Relaxed point defects in YTe2Cu (P3m1)

Each is one defect in a periodic cell, named by the atoms that it adds and removes. Nearby atoms may have rearranged, and its site needn't be the most stable one. Unless it was free, the lattice is the bulk crystal's, which may come from another functional.

One Cu vacancy (Cu17Te36Y18), relaxed in r2SCAN:
71
Lattice="-13.0365 0 0 6.5182 -11.2899 0 -19.5547 11.2899 13.7956" pbc="T T T"
Y -8.675 -7.536 0.02
Y -0.016 -7.536 0.02
Y -10.864 -3.745 0.02
Te -6.493 -8.796 1.871
Te -2.198 -8.796 1.871
Te 2.173 -8.786 1.909
Te -8.686 -5.015 1.909
Te -4.345 -5.02 1.907
Te -0.005 -5.015 1.909
Te -6.52 -1.253 1.907
Te -2.171 -1.253 1.907
Te -10.864 -1.225 1.871
Cu -10.864 -6.272 2.584
Cu -6.522 -6.307 2.564
Cu -2.169 -6.307 2.564
Cu -13.004 -2.495 2.564
Cu -8.723 -2.495 2.564
Cu -4.345 -2.509 2.574
Cu -15.181 1.275 2.564
Cu -6.546 1.275 2.564
Te -10.864 -6.272 5.193
Te -6.519 -6.274 5.184
Te -2.172 -6.274 5.184
Te -13.034 -2.508 5.184
Te -8.693 -2.508 5.184
Te -4.345 -2.509 5.188
Te -15.208 1.256 5.184
Te -10.864 1.254 5.173
Te -6.52 1.256 5.184
Y -15.206 -3.765 6.883
Y -10.864 -3.756 6.884
Y -6.521 -3.765 6.883
Y -17.382 0.003 6.883
Y -12.997 0.023 6.865
Y -8.73 0.023 6.865
Y -10.864 3.718 6.865
Y -19.561 3.76 6.884
Y -15.203 3.76 6.884
Te -19.559 -1.252 8.785
Te -15.205 -1.252 8.785
Te -10.864 -1.259 8.807
Te -21.723 2.511 8.807
Te -17.382 2.513 8.795
Te -13.041 2.511 8.807
Te -23.9 6.267 8.785
Te -19.551 6.27 8.795
Te -15.213 6.27 8.795
Cu -17.382 -2.509 9.473
Cu -13.04 -2.514 9.486
Cu -8.688 -2.514 9.486
Cu -19.549 1.254 9.486
Cu -15.215 1.254 9.486
Cu -10.864 1.254 9.488
Cu -21.724 5.023 9.486
Cu -17.382 5.018 9.515
Cu -13.039 5.023 9.486
Te -23.9 1.254 12.086
Te -19.55 1.253 12.09
Te -15.214 1.253 12.09
Te -26.074 5.023 12.09
Te -21.726 5.023 12.09
Te -17.382 5.018 12.111
Te -28.242 8.777 12.09
Te -23.9 8.781 12.087
Te -19.559 8.777 12.09
Y -26.07 0.002 13.794
Y -21.73 0.002 13.794
Y -17.382 -0.001 13.79
Y -23.9 3.76 13.794
Y -26.072 7.527 13.79
Y -21.728 7.527 13.79
